Relaxed point defects in Tm4SnSe3 (I4/mmm)

Each is one defect in a periodic cell, named by the atoms that it adds and removes. Nearby atoms may have rearranged, and its site needn't be the most stable one. Unless it was free, the lattice is the bulk crystal's, which may come from another functional.

One Se vacancy (Se17Sn6Tm24), relaxed in r2SCAN:
47
Lattice="2.8932 -8.6797 -5.7899 2.8932 8.6797 -5.7899 8.6797 -2.8932 5.7899" pbc="T T T"
Sn 5.782 0 -11.516
Se 5.781 -2.899 -8.69
Tm 5.787 -0.003 -8.578
Se 5.778 -5.771 -5.792
Tm 8.68 -5.778 -5.794
Sn 2.899 -2.883 -5.791
Tm 5.784 -2.885 -5.788
Sn 8.667 -2.883 -5.786
Tm 11.562 -2.897 -5.791
Tm 2.902 0.001 -5.782
Tm 8.671 -0.001 -5.798
Se 11.545 -0.002 -5.805
Sn 2.906 2.883 -5.794
Tm 5.789 2.885 -5.792
Sn 8.674 2.883 -5.789
Tm 2.893 5.778 -5.786
Se 5.795 5.771 -5.788
Tm 5.786 0.003 -3.002
Se 5.797 -8.68 -2.909
Tm 8.67 -8.676 -2.905
Se 2.893 -5.782 -2.902
Tm 5.778 -5.78 -2.915
Se 8.681 -5.788 -2.899
Tm 11.585 -5.781 -2.915
Tm 2.902 -2.9 -2.875
Se 5.786 -2.898 -2.888
Tm 8.671 -2.888 -2.869
Se 11.56 -2.893 -2.901
Se 2.883 0 -2.881
Se 8.693 -0.001 -2.889
Tm 11.581 -0.005 -2.921
Tm 2.91 2.901 -2.88
Se 5.792 2.899 -2.889
Tm 8.668 2.887 -2.875
Se 11.572 2.894 -2.89
Tm 5.77 5.779 -2.91
Sn 5.79 0 -0.064
Tm 11.548 -8.671 0
Tm 8.68 -5.786 0
Tm 5.812 -2.902 0
Se 8.708 -2.891 0.015
Tm 2.893 0 0
Tm 8.69 0.004 0.001
Se 8.68 2.893 0
Se 5.788 -2.891 2.892
Tm 8.689 -2.896 2.905
Se 8.678 -0.003 2.897
